Relaxed structures from a DFT study of an O vacancy near the interface of Al2O3 on Al0.25Ga0.75N(0001)

They can include metastable forms and reference structures, such as a clean host or a free molecule. Learned potentials proposed many of the starting structures, and made any amorphous part.

A periodic cell (Al71Ga56H4N75O78), relaxed in HSE06:
284
Lattice="11.4785 0 0 -0.4415 11.47 0 -0.3357 -0.4538 23.5157" pbc="T T T"
N 3.492 0.904 0.022
N 5.594 3.214 0.071
N 2.51 4.018 0.119
N 10.87 4.824 0.116
N 0.805 10.103 0.081
N 0.339 1.704 0.209
N 8.686 2.448 0.166
N 4.765 6.287 0.226
N 6.527 0.172 0.333
N 1.747 7.087 0.29
N 6.914 8.59 0.259
N 3.947 9.334 0.257
N 9.106 10.943 0.339
N 10.054 7.856 0.383
Al 5.176 1.477 0.737
Ga 2.173 2.193 0.724
Ga 10.453 3.025 0.76
Ga 7.338 3.779 0.766
Ga 4.309 4.476 0.78
Ga 1.184 5.273 0.796
Ga 9.489 6.036 0.842
Ga 6.594 6.752 0.849
Ga 2.57 10.634 0.762
Ga 10.95 11.35 0.812
Al 8.269 0.736 0.89
Al 3.506 7.576 0.851
Ga 0.366 8.364 0.874
Ga 8.668 9.107 0.917
Al 5.658 9.841 0.884
N 5.164 1.408 2.682
N 2.145 2.179 2.701
N 10.503 2.981 2.712
N 7.388 3.739 2.741
N 4.301 4.501 2.74
N 3.396 7.565 2.74
N 2.548 10.679 2.726
N 8.233 0.697 2.769
N 1.221 5.311 2.753
N 9.598 6.026 2.8
N 6.514 6.809 2.797
N 0.396 8.319 2.815
N 8.72 9.106 2.838
N 5.648 9.906 2.77
N 10.943 11.382 2.757
Al 6.493 0.196 3.349
Al 3.435 0.94 3.338
Ga 5.618 3.202 3.339
Ga 2.533 3.986 3.345
Ga 0.357 1.707 3.355
Ga 8.731 2.48 3.374
Ga 10.939 4.756 3.39
Ga 7.825 5.517 3.403
Ga 4.739 6.29 3.373
Al 1.677 7.051 3.379
Ga 10.067 7.824 3.394
Ga 6.948 8.6 3.424
Ga 3.859 9.374 3.356
Ga 0.806 10.129 3.403
Ga 9.158 10.903 3.4
N 6.517 0.188 5.249
N 3.4 0.903 5.257
N 0.308 1.729 5.314
N 8.78 2.482 5.328
N 5.636 3.22 5.293
N 2.537 3.982 5.298
N 10.923 4.712 5.349
N 7.807 5.55 5.345
N 4.787 6.32 5.327
N 1.662 7.038 5.278
N 10.033 7.846 5.346
N 3.834 9.392 5.306
N 0.822 10.136 5.349
N 6.985 8.573 5.374
N 9.169 10.848 5.353
Ga 8.282 0.684 5.932
Ga 5.169 1.433 5.905
Ga 2.092 2.198 5.943
Ga 7.409 3.737 5.928
Ga 4.311 4.512 5.897
Ga 9.605 6.034 5.931
Al 6.524 6.815 5.92
Ga 3.423 7.588 5.922
Ga 0.347 8.334 5.938
Al 8.733 9.094 5.938
Ga 5.627 9.876 5.919
Al 2.547 10.638 5.926
Ga 11.386 -0.074 5.964
Al 10.503 2.963 5.952
Ga 1.219 5.259 5.953
N 4.268 4.498 7.835
N 6.531 6.812 7.806
N 8.754 9.104 7.834
N 2.566 10.61 7.825
N -0.058 -0.048 7.921
N 8.285 0.708 7.889
N 5.159 1.446 7.855
N 2.057 2.23 7.92
N 10.5 2.908 7.861
N 7.436 3.702 7.877
N 1.252 5.229 7.928
N 9.62 6.016 7.871
N 3.432 7.626 7.873
N 0.35 8.319 7.886
N 5.584 9.881 7.865
Ga 5.624 3.237 8.437
Ga 4.756 6.301 8.415
Ga 6.961 8.623 8.44
Ga 6.502 0.194 8.502
Ga 3.393 0.923 8.505
Al 0.331 1.69 8.54
Al 8.75 2.452 8.457
Al 2.571 3.971 8.477
Ga 10.909 4.721 8.505
Ga 7.841 5.528 8.465
Ga 1.679 7.056 8.507
Ga 10.06 7.798 8.505
Al 3.857 9.382 8.468
Ga 0.809 10.097 8.534
Ga 9.196 10.89 8.503
N 8.782 2.473 10.336
N 4.77 6.277 10.334
N 5.603 3.267 10.37
N 2.655 3.976 10.385
N 7.813 5.538 10.413
N 6.94 8.7 10.374
N 3.857 9.414 10.363
N 6.467 0.204 10.463
N 3.367 0.888 10.472
N 0.306 1.678 10.488
N 10.88 4.699 10.476
N 1.697 7.028 10.478
N 10.065 7.762 10.451
N 0.851 10.043 10.499
N 9.216 10.886 10.451
Ga 7.406 3.716 10.903
Ga 1.24 5.199 10.884
Ga 5.125 1.507 11.011
Al 10.464 2.93 11.033
Al 4.385 4.559 10.978
Ga 6.506 6.866 10.954
Ga 3.498 7.598 10.966
Ga 8.749 9.108 10.998
Al 5.596 9.907 10.988
Ga 8.286 0.694 11.051
Ga 2.085 2.227 11.056
Ga 0.343 8.253 11.141
Al 2.554 10.598 11.102
Ga -0.056 -0.186 11.184
Ga 9.542 6.011 11.162
H 8.332 0.745 12.592
O 7.333 3.348 12.727
O 4.747 4.75 12.743
O 1.185 4.98 12.711
O 6.607 7.345 12.719
O 5.332 9.905 12.727
O 4.74 1.99 12.829
O 3.887 7.477 12.767
O 9.076 8.955 12.819
O 10.416 2.96 12.856
O 2.59 10.773 12.896
O 1.873 2.409 12.978
O 9.012 6.114 12.993
O 0.248 7.861 13.04
O -0.239 10.716 12.99
Al 8.165 7.642 13.548
Al 5.69 3.354 13.6
Al 8.758 2.816 13.717
Al 0.516 3.56 13.658
Al 5.331 8.292 13.69
Al 4.01 6.035 13.784
Al 0.856 6.361 13.774
Al 4.161 10.729 13.834
Al 10.582 9.172 13.945
Al 3.323 2.122 13.956
Al 1.147 11.128 14.181
O 8.712 1.263 14.628
O -0.347 5.321 14.565
O 2.429 6.161 14.641
O 6.98 8.558 14.745
O 5.562 0.379 14.816
O 4.135 3.491 14.806
Al 9.35 5.692 14.769
O 5.118 6.774 14.904
O 4.25 9.297 14.864
O 3.124 0.648 14.973
O 6.697 2.873 15.045
O 9.016 3.948 14.994
O 9.627 7.595 14.968
O 0.467 0.781 15.073
O 0.759 9.627 15.118
O 9.491 10.184 15.113
Al 10.192 0.433 15.258
Al 7.061 1.064 15.433
O 0.857 3.335 15.395
O 7.537 5.846 15.518
Al 8.02 9.535 15.833
Al 6.526 7.233 15.997
Al 7.503 4.115 16.115
Al 4.534 0.731 16.348
Al -0.087 4.728 16.305
Al 2.369 6.348 16.41
O 7.282 10.996 16.41
Al 4.3 3.828 16.531
Al 0.566 1.921 16.559
Al 4.043 9.021 16.555
O 2.527 8.094 16.734
O 10.337 1.272 16.779
O 9.773 5.679 16.753
O 0.745 6.151 16.83
Al 0.999 9.102 16.772
Al 9.674 7.471 16.881
O 6.163 1.32 17.034
O 8.009 8.158 16.956
O 3.804 2.237 17.111
O 5.893 4.38 17.113
O 5.321 7.936 17.214
O 3.247 5.08 17.274
O 10.81 8.791 17.293
O 3.962 10.648 17.303
O -0.188 3.416 17.555
O 8.513 3.673 17.586
Al 7.167 0.264 17.934
Al 9.617 2.363 17.94
O 1.523 1.328 18.014
Al 9.111 5.237 18.438
O 1.564 9.801 18.364
O 8.492 1.092 18.642
Al 3.222 2.213 18.782
O 9.738 7.08 18.8
Al 5.819 4.526 18.887
Al 5.074 7.583 18.942
Al 10.278 9.221 18.967
Al 1.519 -0.096 19.116
O 5.904 10.692 19.1
O 2.091 3.586 19.243
Al 4.084 10.559 19.224
O -0.641 10.934 19.185
O 7.469 5.114 19.329
Al 2.923 5.213 19.256
O 4.648 5.907 19.257
O 3.736 8.718 19.267
O 8.679 10.009 19.254
Al 0.254 3.374 19.352
O 1.673 6.548 19.356
O 3.395 0.522 19.477
O 10.544 2.064 19.484
O 4.768 3.202 19.49
O 10.594 4.835 19.498
Al 1.934 8.357 19.532
Al 9.832 0.39 19.588
Al -0.206 6.574 19.704
O 6.496 7.997 19.8
Al 7.099 9.586 19.767
O 0.102 8.425 19.943
O 1.578 -0.352 21.026
Al 7.593 5.07 21.107
O 6.664 1.937 21.206
O 0.515 3.563 21.233
O 3.094 5.03 21.182
O 3.97 10.519 21.192
O 9.256 0.525 21.31
O 2.035 8.58 21.349
O 3.409 2.211 21.437
Al 5.217 2.858 21.378
O 8.845 3.775 21.448
O 5.856 4.642 21.446
Al 3.181 0.374 21.55
O 10.856 6.295 21.468
O 7.218 9.643 21.534
O 4.822 7.542 21.608
Al 0.456 9.506 21.644
Al 2.228 3.568 21.743
Al 10.53 4.496 21.706
O 10.028 9.179 21.662
Al 8.269 2.033 21.78
N 7.984 6.673 21.752
Al 6.658 7.918 21.803
Al 4.527 5.795 21.871
Al 3.669 8.905 21.9
Al 8.737 10.37 22.033
Al 9.59 7.404 22.053
H -0.007 1.226 22.706
H 6.219 -0.314 22.824
H 1.364 6.669 22.787

A periodic cell (Al71Ga56H4N75O78, charge -1, net moment 1 μB), relaxed in HSE06:
284
Lattice="11.4785 0 0 -0.4415 11.47 0 -0.3357 -0.4538 23.5157" pbc="T T T"
N 3.471 0.898 0.018
N 5.518 3.16 0.019
N 2.494 4.034 0.125
N 0.814 10.127 0.077
N 0.329 1.727 0.22
N 8.687 2.422 0.164
N 10.832 4.866 0.157
N 4.812 6.288 0.236
N 6.918 8.618 0.248
N 6.521 0.172 0.34
N 1.768 7.093 0.301
N 3.949 9.335 0.262
N 9.111 10.952 0.341
N 10.105 7.921 0.37
Al 5.155 1.461 0.728
Ga 2.167 2.205 0.721
Ga 7.292 3.802 0.687
Ga 10.424 3.051 0.769
Ga 4.318 4.482 0.766
Ga 1.163 5.288 0.807
Ga 6.771 6.708 0.84
Ga 2.571 10.635 0.763
Ga 10.95 11.366 0.81
Al 8.268 0.738 0.89
Ga 9.403 6.144 0.869
Al 3.544 7.564 0.854
Ga 0.394 8.385 0.873
Ga 8.675 9.11 0.91
Al 5.665 9.837 0.883
N 5.162 1.405 2.681
N 2.146 2.181 2.704
N 10.503 2.985 2.724
N 7.389 3.73 2.734
N 4.308 4.496 2.735
N 3.406 7.565 2.745
N 2.554 10.68 2.73
N 8.235 0.694 2.774
N 1.231 5.314 2.765
N 9.623 6.034 2.845
N 6.521 6.806 2.81
N 0.409 8.326 2.822
N 8.728 9.107 2.84
N 5.653 9.904 2.774
N 10.947 11.386 2.761
Al 6.495 0.195 3.343
Al 3.437 0.943 3.336
Ga 5.631 3.203 3.328
Ga 2.542 3.989 3.338
Ga 0.356 1.713 3.352
Ga 8.724 2.485 3.365
Ga 10.946 4.761 3.394
Ga 7.835 5.51 3.391
Ga 4.757 6.288 3.357
Al 1.687 7.054 3.378
Ga 10.078 7.829 3.399
Ga 6.955 8.589 3.414
Ga 3.866 9.372 3.352
Ga 0.811 10.134 3.402
Ga 9.16 10.903 3.395
N 6.519 0.189 5.25
N 3.402 0.905 5.259
N 0.312 1.729 5.317
N 8.784 2.48 5.332
N 5.638 3.219 5.294
N 2.542 3.983 5.299
N 4.79 6.318 5.327
N 1.667 7.04 5.283
N 3.837 9.393 5.309
N 10.933 4.709 5.362
N 7.813 5.547 5.35
N 10.04 7.854 5.358
N 6.99 8.575 5.376
N 0.826 10.139 5.353
N 9.173 10.85 5.356
Ga 8.285 0.687 5.926
Ga 5.173 1.436 5.9
Ga 2.094 2.2 5.939
Ga 7.413 3.737 5.92
Ga 4.315 4.513 5.891
Ga 9.61 6.035 5.921
Al 6.529 6.814 5.909
Ga 3.43 7.587 5.916
Ga 0.352 8.337 5.936
Al 8.736 9.097 5.936
Ga 5.632 9.876 5.912
Al 2.551 10.639 5.923
Ga 11.389 -0.072 5.96
Al 10.505 2.963 5.95
Ga 1.224 5.259 5.951
N 4.27 4.5 7.835
N 6.533 6.814 7.803
N 8.755 9.107 7.836
N 2.568 10.612 7.826
N -0.056 -0.046 7.922
N 8.286 0.709 7.889
N 5.16 1.448 7.855
N 2.059 2.232 7.922
N 10.502 2.909 7.864
N 7.437 3.703 7.877
N 1.256 5.231 7.932
N 9.623 6.018 7.869
N 3.435 7.628 7.873
N 0.354 8.321 7.889
N 5.586 9.883 7.864
Ga 5.626 3.239 8.431
Ga 4.76 6.302 8.409
Ga 6.962 8.625 8.434
Ga 6.503 0.195 8.498
Ga 3.395 0.926 8.502
Al 0.333 1.692 8.538
Al 8.751 2.453 8.453
Al 2.574 3.973 8.475
Ga 10.911 4.723 8.499
Ga 7.843 5.529 8.457
Ga 1.683 7.058 8.503
Ga 10.062 7.799 8.499
Al 3.859 9.383 8.463
Ga 0.811 10.099 8.531
Ga 9.197 10.892 8.499
N 8.781 2.475 10.335
N 4.771 6.279 10.331
N 5.603 3.27 10.369
N 2.656 3.979 10.385
N 7.813 5.54 10.41
N 10.065 7.764 10.448
N 6.94 8.703 10.371
N 3.858 9.417 10.361
N 9.217 10.889 10.449
N 6.466 0.208 10.462
N 3.367 0.89 10.471
N 0.306 1.681 10.488
N 10.88 4.702 10.474
N 1.698 7.031 10.478
N 0.851 10.045 10.497
Ga 7.405 3.719 10.899
Ga 1.24 5.201 10.88
Ga 6.507 6.87 10.95
Ga 8.286 0.697 11.047
Ga 5.125 1.51 11.009
Al 10.463 2.933 11.03
Al 4.386 4.561 10.976
Ga 3.499 7.6 10.962
Ga 8.75 9.11 10.993
Al 5.596 9.911 10.986
Ga 2.086 2.229 11.055
Ga 0.343 8.255 11.139
Al 2.555 10.6 11.099
Ga -0.056 -0.184 11.18
Ga 9.541 6.014 11.159
H 8.33 0.746 12.588
O 7.329 3.348 12.724
O 4.743 4.753 12.743
O 1.182 4.984 12.708
O 6.605 7.351 12.715
O 5.328 9.912 12.726
O 4.736 1.996 12.828
O 3.887 7.483 12.763
O 9.075 8.958 12.813
O 10.411 2.963 12.854
O 2.587 10.772 12.893
O 1.872 2.414 12.976
O 9.007 6.116 12.992
O 0.246 7.863 13.038
O -0.241 10.717 12.985
Al 8.164 7.646 13.546
Al 5.687 3.357 13.603
Al 8.752 2.821 13.719
Al 0.511 3.566 13.656
Al 5.33 8.299 13.689
Al 4.009 6.042 13.781
Al 0.852 6.362 13.775
Al 4.155 10.737 13.837
Al 10.579 9.175 13.945
Al 3.321 2.127 13.96
Al 1.143 11.131 14.179
O 8.707 1.265 14.623
O -0.354 5.32 14.557
O 2.429 6.165 14.635
O 6.977 8.565 14.739
O 5.558 0.387 14.816
O 4.139 3.491 14.812
Al 9.344 5.696 14.772
O 5.117 6.781 14.898
O 4.248 9.303 14.864
O 3.122 0.647 14.966
O 6.697 2.878 15.046
O 9.01 3.952 14.993
O 9.624 7.601 14.962
O 0.464 0.786 15.065
O 0.753 9.629 15.113
O 9.486 10.191 15.106
Al 10.19 0.439 15.253
Al 7.059 1.068 15.435
O 0.859 3.34 15.389
O 7.528 5.849 15.515
Al 8.016 9.541 15.831
Al 6.523 7.239 15.998
Al 7.495 4.12 16.124
Al -0.092 4.734 16.304
Al 4.532 0.738 16.356
Al 2.368 6.351 16.407
O 7.278 11.001 16.407
Al 4.301 3.829 16.544
Al 0.565 1.927 16.559
Al 4.039 9.026 16.557
O 9.767 5.688 16.746
O 2.524 8.099 16.721
O 10.333 1.281 16.769
O 0.737 6.168 16.806
Al 0.993 9.103 16.77
Al 9.671 7.479 16.883
O 8.003 8.159 16.946
O 6.163 1.325 17.034
O 3.798 2.238 17.116
O 5.893 4.378 17.132
O 5.317 7.94 17.21
O 3.239 5.081 17.263
O 10.802 8.803 17.285
O 3.962 10.653 17.298
O -0.188 3.419 17.545
O 8.515 3.682 17.582
Al 7.168 0.269 17.937
Al 9.621 2.373 17.936
O 1.52 1.324 18
Al 9.102 5.248 18.44
O 1.56 9.802 18.355
O 8.495 1.104 18.632
Al 3.225 2.224 18.801
O 9.731 7.102 18.791
Al 5.814 4.527 18.921
Al 5.069 7.588 18.943
Al 10.269 9.223 18.968
Al 1.516 -0.093 19.106
O 5.901 10.701 19.099
O 2.075 3.597 19.237
O 4.638 5.913 19.241
O 8.669 10.02 19.221
Al 4.082 10.564 19.23
O -0.646 10.937 19.174
O 7.473 5.114 19.337
Al 2.921 5.215 19.268
O 1.672 6.553 19.346
O 3.73 8.726 19.253
Al 0.241 3.399 19.358
O 3.391 0.518 19.464
O 10.549 2.072 19.476
O 4.745 3.202 19.489
O 10.599 4.86 19.454
Al 1.93 8.361 19.532
Al 9.832 0.398 19.582
Al -0.212 6.579 19.701
O 6.492 8.007 19.789
Al 7.1 9.592 19.764
O 0.103 8.425 19.932
O 1.57 -0.349 21.013
Al 7.593 5.071 21.127
O 6.666 1.957 21.192
O 0.497 3.596 21.238
O 3.092 5.039 21.187
O 3.96 10.523 21.191
O 9.256 0.532 21.297
O 2.033 8.588 21.346
O 3.362 2.21 21.409
Al 5.205 2.85 21.423
O 8.861 3.78 21.443
O 5.839 4.648 21.402
O 10.851 6.299 21.46
O 7.224 9.658 21.523
Al 3.163 0.378 21.553
O 4.818 7.55 21.597
O 10.031 9.204 21.634
Al 0.453 9.519 21.646
N 7.991 6.693 21.731
Al 8.267 2.042 21.791
Al 2.212 3.582 21.753
Al 10.519 4.514 21.768
Al 6.659 7.933 21.818
Al 4.532 5.801 21.891
Al 3.667 8.908 21.909
Al 8.738 10.386 22.037
Al 9.597 7.422 22.053
H -0.023 1.25 22.716
H 6.22 -0.317 22.832
H 1.384 6.672 22.798

A periodic cell (Al71Ga56H4N75O78, charge -2), relaxed in HSE06:
284
Lattice="11.4785 0 0 -0.4415 11.47 0 -0.3357 -0.4538 23.5157" pbc="T T T"
N 3.455 0.893 0.015
N 2.476 4.029 0.124
N 0.822 10.153 0.078
N 0.311 1.739 0.233
N 8.663 2.454 0.173
N 10.843 4.885 0.194
N 4.738 6.282 0.209
N 6.92 8.589 0.25
N 6.518 0.16 0.344
N 1.758 7.104 0.318
N 3.947 9.335 0.267
N 9.101 10.962 0.349
N 10.159 7.983 0.364
Ga 7.204 3.898 0.63
Al 5.144 1.448 0.714
Ga 2.157 2.207 0.72
Ga 4.316 4.487 0.741
Ga 10.401 3.074 0.785
Ga 1.17 5.293 0.822
Ga 6.962 6.566 0.817
Al 3.544 7.554 0.85
Ga 2.576 10.638 0.765
Ga 10.941 11.373 0.812
Al 8.26 0.76 0.891
Ga 9.444 6.228 0.934
Ga 0.422 8.416 0.882
Ga 8.672 9.093 0.91
Al 5.677 9.811 0.882
N 5.172 1.403 2.677
N 2.154 2.178 2.709
N 10.515 2.988 2.742
N 7.411 3.733 2.747
N 4.324 4.485 2.724
N 3.421 7.563 2.75
N 2.568 10.681 2.736
N 8.243 0.696 2.779
N 1.259 5.312 2.781
N 6.551 6.783 2.801
N 0.434 8.336 2.837
N 8.745 9.105 2.847
N 5.666 9.896 2.776
N 10.955 11.386 2.767
N 9.687 6.043 2.926
Al 6.505 0.191 3.335
Al 3.45 0.945 3.333
Ga 5.656 3.206 3.316
Ga 2.566 3.985 3.335
Ga 4.787 6.279 3.326
Ga 3.88 9.367 3.347
Ga 0.364 1.714 3.352
Ga 8.73 2.491 3.365
Ga 10.982 4.756 3.42
Ga 7.875 5.508 3.39
Al 1.706 7.054 3.383
Ga 10.105 7.843 3.422
Ga 6.97 8.565 3.392
Ga 0.825 10.141 3.407
Ga 9.164 10.902 3.391
N 6.529 0.186 5.249
N 3.414 0.904 5.262
N 0.324 1.726 5.325
N 8.799 2.476 5.344
N 5.651 3.216 5.296
N 2.558 3.979 5.304
N 4.805 6.314 5.319
N 1.681 7.039 5.293
N 3.848 9.392 5.311
N 10.957 4.699 5.393
N 7.832 5.545 5.364
N 10.058 7.865 5.383
N 7.002 8.571 5.372
N 0.839 10.142 5.361
N 9.182 10.85 5.36
Ga 8.294 0.686 5.923
Ga 5.185 1.436 5.895
Ga 2.107 2.199 5.937
Ga 7.426 3.736 5.914
Ga 4.332 4.512 5.883
Ga 9.629 6.035 5.915
Al 6.543 6.81 5.9
Ga 3.449 7.582 5.908
Ga 0.37 8.339 5.942
Al 8.743 9.098 5.936
Ga 5.646 9.871 5.902
Al 2.565 10.639 5.922
Ga -0.081 -0.073 5.96
Al 10.518 2.957 5.959
Ga 1.245 5.256 5.957
N 4.279 4.498 7.836
N 6.541 6.813 7.802
N 8.761 9.107 7.841
N 2.578 10.611 7.828
N -0.048 -0.048 7.927
N 8.292 0.707 7.892
N 5.168 1.446 7.856
N 2.068 2.23 7.926
N 10.511 2.904 7.875
N 7.446 3.7 7.88
N 1.268 5.23 7.942
N 9.634 6.017 7.873
N 3.446 7.626 7.873
N 0.366 8.321 7.898
N 5.594 9.881 7.862
Ga 5.635 3.238 8.428
Ga 4.77 6.3 8.405
Ga 6.968 8.622 8.43
Ga 6.51 0.193 8.494
Ga 3.404 0.924 8.501
Al 0.342 1.69 8.54
Al 8.757 2.451 8.453
Al 2.585 3.971 8.475
Ga 10.92 4.722 8.498
Ga 7.853 5.528 8.45
Ga 1.695 7.057 8.504
Ga 10.07 7.798 8.496
Al 3.869 9.381 8.459
Ga 0.82 10.099 8.531
Ga 9.204 10.892 8.497
N 8.783 2.473 10.338
N 4.776 6.277 10.33
N 5.606 3.268 10.369
N 2.661 3.977 10.388
N 7.817 5.539 10.408
N 10.07 7.762 10.449
N 6.943 8.703 10.371
N 3.863 9.415 10.359
N 9.222 10.887 10.448
N 6.47 0.206 10.462
N 3.372 0.888 10.473
N 0.311 1.679 10.492
N 10.884 4.699 10.476
N 1.704 7.029 10.481
N 0.857 10.043 10.499
Ga 7.408 3.718 10.898
Ga 1.244 5.2 10.879
Ga 6.511 6.868 10.947
Ga 8.289 0.693 11.046
Ga 5.129 1.509 11.01
Al 10.465 2.932 11.03
Al 4.39 4.56 10.975
Ga 3.505 7.599 10.959
Ga 8.754 9.108 10.989
Al 5.599 9.91 10.986
Ga 2.091 2.228 11.057
Ga 0.348 8.254 11.139
Al 2.559 10.597 11.098
Ga -0.052 -0.186 11.178
Ga 9.544 6.012 11.159
H 8.332 0.735 12.587
O 7.324 3.347 12.725
O 4.741 4.753 12.744
O 1.179 4.982 12.708
O 6.605 7.351 12.712
O 5.327 9.914 12.726
O 4.731 1.997 12.828
O 3.889 7.484 12.76
O 9.073 8.957 12.811
O 10.406 2.96 12.854
O 2.586 10.767 12.891
O 1.871 2.415 12.977
O 9.003 6.114 12.992
O 0.243 7.859 13.039
O -0.243 10.714 12.983
Al 8.162 7.646 13.546
Al 5.681 3.357 13.607
Al 8.746 2.822 13.72
Al 0.505 3.567 13.657
Al 5.329 8.299 13.689
Al 4.007 6.044 13.779
Al 0.844 6.358 13.778
Al 4.15 10.736 13.839
Al 10.576 9.173 13.946
Al 3.317 2.128 13.964
Al 1.137 11.131 14.179
O -0.365 5.309 14.55
O 8.696 1.263 14.618
O 2.426 6.166 14.626
O 6.972 8.566 14.735
O 5.549 0.39 14.817
O 4.138 3.489 14.817
Al 9.334 5.694 14.777
O 5.115 6.782 14.894
O 4.246 9.302 14.863
O 3.113 0.643 14.962
O 6.69 2.878 15.05
O 8.998 3.951 14.995
O 9.617 7.601 14.959
O 0.454 0.788 15.057
O 0.741 9.628 15.11
O 9.476 10.191 15.1
Al 10.18 0.439 15.249
Al 7.05 1.068 15.44
O 0.858 3.34 15.386
O 7.516 5.846 15.516
Al 8.01 9.541 15.831
Al 6.516 7.241 16.001
Al 7.48 4.12 16.136
Al -0.101 4.734 16.303
Al 4.522 0.738 16.362
Al 2.362 6.353 16.4
O 7.269 11 16.404
Al 0.555 1.927 16.559
Al 4.298 3.825 16.556
Al 4.031 9.025 16.558
O 9.756 5.69 16.74
O 2.515 8.101 16.707
O 10.321 1.282 16.761
O 0.723 6.183 16.774
Al 0.981 9.098 16.769
Al 9.663 7.48 16.888
O 7.993 8.157 16.939
O 6.156 1.321 17.036
O 3.784 2.233 17.115
O 5.887 4.373 17.152
O 3.222 5.077 17.247
O 5.307 7.939 17.206
O 10.787 8.81 17.281
O 3.956 10.652 17.293
O -0.2 3.415 17.535
O 8.508 3.682 17.581
Al 7.161 0.265 17.941
Al 9.614 2.374 17.934
O 1.505 1.312 17.986
O 1.545 9.796 18.348
Al 9.087 5.251 18.443
O 8.488 1.105 18.625
Al 3.21 2.223 18.81
O 9.717 7.113 18.785
Al 5.056 7.587 18.947
Al 5.799 4.528 18.959
Al 10.253 9.223 18.973
Al 1.504 -0.097 19.1
O 5.891 10.699 19.101
O 2.048 3.599 19.211
O 4.613 5.916 19.219
O 3.715 8.728 19.239
O 8.651 10.023 19.208
Al 4.071 10.562 19.234
O -0.661 10.939 19.17
O 7.471 5.113 19.344
Al 2.902 5.212 19.266
O 1.656 6.556 19.33
O 3.377 0.508 19.447
Al 0.221 3.413 19.361
O 10.596 4.876 19.417
O 10.541 2.075 19.471
O 4.717 3.193 19.479
Al 1.917 8.361 19.533
Al 9.819 0.402 19.588
Al -0.227 6.581 19.7
O 6.487 8.002 19.773
Al 7.09 9.585 19.768
O 0.092 8.423 19.928
O 1.556 -0.35 21.003
Al 7.579 5.072 21.144
O 6.665 1.986 21.171
O 0.474 3.614 21.235
O 3.068 5.032 21.164
O 3.943 10.523 21.187
O 9.238 0.538 21.298
O 5.804 4.657 21.338
O 2.023 8.591 21.345
O 3.309 2.202 21.372
Al 5.182 2.843 21.432
O 8.865 3.792 21.453
O 10.838 6.296 21.455
O 7.215 9.655 21.523
Al 3.142 0.376 21.557
O 4.807 7.554 21.577
O 10.023 9.222 21.62
N 7.991 6.701 21.724
Al 0.444 9.527 21.654
Al 8.254 2.059 21.808
Al 2.189 3.585 21.759
Al 10.511 4.524 21.821
Al 6.649 7.927 21.845
Al 4.502 5.804 21.897
Al 3.659 8.906 21.916
Al 8.724 10.392 22.047
Al 9.596 7.43 22.065
H -0.044 1.263 22.73
H 6.224 -0.334 22.837
H 1.379 6.675 22.816
N 5.117 2.664 23.481
